Relaxed surfaces of BaTe8Sn2Sc8 (Cmcm)

Miller indices refer to the conventional cell with roughly a = 4.2 Å, b = 13.9 Å, c = 36.8 Å. A slab's termination, or an adsorbate's site, needn't be the most stable one. Unless it was free, the lattice is the bulk crystal's, which may come from another functional.

A (001) slab with Te beyond the crystal's formula (Ba2Sc16Sn4Te17), relaxed in r2SCAN:
39
Lattice="4.2434 0 0 2.1217 6.9509 0 0 0 51.9818" pbc="T T F"
Te 2.122 6.818 7.853
Sc 4.243 5.25 8.945
Te 2.122 3.171 9.541
Sc 4.243 1.203 10.421
Sn 4.243 6.418 11.493
Sc 2.122 4.53 12.209
Te 4.243 2.583 13.166
Sc 2.122 0.701 14.159
Te 2.122 5.781 14.787
Ba 4.243 4.104 16.887
Te 2.122 1.477 16.957
Te 2.122 5.745 19.055
Sc 2.122 0.651 19.715
Te 4.243 2.582 20.648
Sc 2.122 4.524 21.63
Sn 4.243 6.355 22.423
Sc 4.243 1.181 23.263
Te 2.122 3.125 24.263
Sc 4.243 5.108 25.006
Te 0 0 25.991
Sc 2.122 1.842 26.976
Te 4.243 3.826 27.719
Sc 2.122 5.77 28.719
Sn 2.122 0.596 29.559
Sc 4.243 2.427 30.352
Te 2.122 4.369 31.334
Sc 4.243 6.299 32.267
Te 4.243 1.206 32.927
Te 4.243 5.474 35.025
Ba 2.122 2.847 35.095
Te 4.243 1.17 37.195
Sc 4.243 6.25 37.823
Te 2.122 4.368 38.816
Sc 4.243 2.42 39.773
Sn 2.122 0.532 40.489
Sc 2.122 5.748 41.561
Te 4.243 3.779 42.44
Sc 2.122 1.701 43.037
Te 4.243 0.133 44.129

A (001) slab with Sc2Te3 beyond the crystal's formula (Ba2Sc18Sn4Te19), relaxed in r2SCAN:
43
Lattice="4.2434 0 0 2.1217 6.9509 0 0 0 55.4297" pbc="T T F"
Te 4.243 3.656 7.912
Sc 2.122 2.04 8.931
Te 2.122 6.949 9.505
Sc 4.243 5.089 10.48
Te 2.122 3.171 11.48
Sc 4.243 1.141 12.31
Sn 4.243 6.322 13.137
Sc 2.122 4.554 14.045
Te 4.243 2.568 14.96
Sc 2.122 0.645 15.857
Te 2.122 5.772 16.594
Te 2.122 1.453 18.661
Ba 4.243 4.069 18.679
Te 2.122 5.753 20.792
Sc 2.122 0.659 21.44
Te 4.243 2.589 22.367
Sc 2.122 4.529 23.364
Sn 4.243 6.362 24.147
Sc 4.243 1.185 24.989
Te 2.122 3.126 25.989
Sc 4.243 5.111 26.728
Te 0 0 27.715
Sc 2.122 1.839 28.702
Te 4.243 3.825 29.44
Sc 2.122 5.766 30.44
Sn 2.122 0.589 31.283
Sc 4.243 2.422 32.066
Te 2.122 4.362 33.062
Sc 4.243 6.291 33.99
Te 4.243 1.197 34.638
Ba 2.122 2.882 36.751
Te 4.243 5.498 36.768
Te 4.243 1.179 38.836
Sc 4.243 6.306 39.573
Te 2.122 4.383 40.469
Sc 4.243 2.396 41.385
Sn 2.122 0.629 42.293
Sc 2.122 5.81 43.119
Te 4.243 3.78 43.95
Sc 2.122 1.862 44.95
Te 4.243 0.002 45.924
Sc 4.243 4.91 46.499
Te 2.122 3.294 47.518

A (001) slab with Sc2Te4 beyond the crystal's formula (Ba4Sc34Sn8Te36), relaxed in r2SCAN:
82
Lattice="4.2434 0 0 0 13.9017 0 0 0 55.4297" pbc="T T F"
Te 0 10.344 7.897
Sc 2.122 11.911 8.939
Te 0 0.092 9.523
Te 2.122 6.994 9.53
Sc 0 8.692 10.37
Sc 2.122 1.781 10.775
Te 0 3.773 11.223
Te 2.122 10.748 11.467
Sc 2.122 5.805 12.148
Sc 0 12.737 12.351
Sn 0 7.564 13.11
Sn 2.122 0.575 13.26
Sc 0 2.488 13.941
Sc 2.122 9.323 14.032
Te 2.122 4.408 14.865
Te 0 11.317 14.976
Sc 0 6.3 15.822
Sc 2.122 13.223 15.938
Te 0 1.216 16.513
Te 2.122 8.115 16.582
Te 0 5.479 18.638
Ba 2.122 2.857 18.656
Ba 0 9.826 18.656
Te 2.122 12.451 18.697
Te 0 1.201 20.795
Te 2.122 8.15 20.779
Sc 0 6.287 21.417
Sc 2.122 13.256 21.479
Te 2.122 4.365 22.364
Te 0 11.314 22.371
Sc 0 2.428 23.365
Sc 2.122 9.371 23.357
Sn 0 7.537 24.137
Sn 2.122 0.598 24.162
Sc 2.122 5.767 24.986
Sc 0 12.718 24.993
Te 0 3.829 25.993
Te 2.122 10.772 25.983
Sc 2.122 1.845 26.74
Sc 0 8.787 26.722
Te 0 0 27.715
Te 2.122 6.951 27.715
Sc 0 5.115 28.708
Sc 2.122 12.057 28.69
Te 2.122 3.129 29.447
Te 0 10.073 29.437
Sc 0 1.184 30.437
Sc 2.122 8.135 30.444
Sn 0 6.365 31.293
Sn 2.122 13.304 31.268
Sc 2.122 4.531 32.073
Sc 0 11.474 32.064
Te 0 2.588 33.059
Te 2.122 9.536 33.066
Sc 2.122 0.646 33.951
Sc 0 7.615 34.013
Te 0 12.701 34.635
Te 2.122 5.752 34.651
Te 2.122 1.451 36.733
Ba 0 4.075 36.774
Te 0 8.423 36.791
Ba 2.122 11.044 36.774
Te 2.122 5.787 38.848
Te 0 12.686 38.916
Sc 2.122 0.678 39.492
Sc 0 7.601 39.607
Te 0 2.585 40.454
Te 2.122 9.494 40.564
Sc 2.122 4.578 41.398
Sc 0 11.414 41.489
Sn 2.122 13.327 42.17
Sn 0 6.337 42.319
Sc 0 1.165 43.079
Sc 2.122 8.096 43.281
Te 2.122 3.153 43.962
Te 0 10.129 44.206
Sc 2.122 12.12 44.655
Sc 0 5.209 45.059
Te 2.122 6.908 45.9
Te 0 13.81 45.907
Sc 2.122 1.99 46.49
Te 0 3.558 47.533

A (001) slab with Sc8Sn2Te7 beyond the crystal's formula (Ba2Sc24Sn6Te23), relaxed in r2SCAN:
55
Lattice="4.2434 0 0 2.1217 6.9509 0 0 0 65.8215" pbc="T T F"
Te 4.243 1.043 7.721
Sc 4.243 6.414 8.818
Te 2.122 4.358 9.456
Sc 4.243 2.367 10.283
Sn 2.122 0.643 11.352
Sc 2.122 5.744 12.108
Te 4.243 3.798 13.034
Sc 2.122 1.887 13.902
Te 4.243 0.003 14.82
Sc 4.243 5.101 15.772
Te 2.122 3.144 16.573
Sc 4.243 1.185 17.542
Sn 4.243 6.356 18.37
Sc 2.122 4.539 19.185
Te 4.243 2.59 20.167
Sc 2.122 0.655 21.073
Te 2.122 5.761 21.753
Te 2.122 1.458 23.863
Ba 4.243 4.08 23.866
Te 2.122 5.754 25.986
Sc 2.122 0.658 26.645
Te 4.243 2.589 27.564
Sc 2.122 4.529 28.559
Sn 4.243 6.361 29.345
Sc 4.243 1.185 30.187
Te 2.122 3.127 31.184
Sc 4.243 5.11 31.926
Te 0 0 32.911
Sc 2.122 1.841 33.895
Te 4.243 3.824 34.637
Sc 2.122 5.766 35.635
Sn 2.122 0.59 36.476
Sc 4.243 2.422 37.263
Te 2.122 4.362 38.258
Sc 4.243 6.293 39.177
Te 4.243 1.197 39.836
Ba 2.122 2.871 41.955
Te 4.243 5.492 41.959
Te 4.243 1.19 44.068
Sc 4.243 6.296 44.748
Te 2.122 4.36 45.654
Sc 4.243 2.412 46.636
Sn 2.122 0.595 47.451
Sc 2.122 5.766 48.279
Te 4.243 3.806 49.248
Sc 2.122 1.849 50.05
Te 2.122 6.947 51.002
Sc 4.243 5.064 51.919
Te 2.122 3.152 52.787
Sc 4.243 1.207 53.713
Sn 4.243 6.307 54.469
Sc 2.122 4.584 55.539
Te 4.243 2.593 56.366
Sc 2.122 0.537 57.003
Te 2.122 5.908 58.1
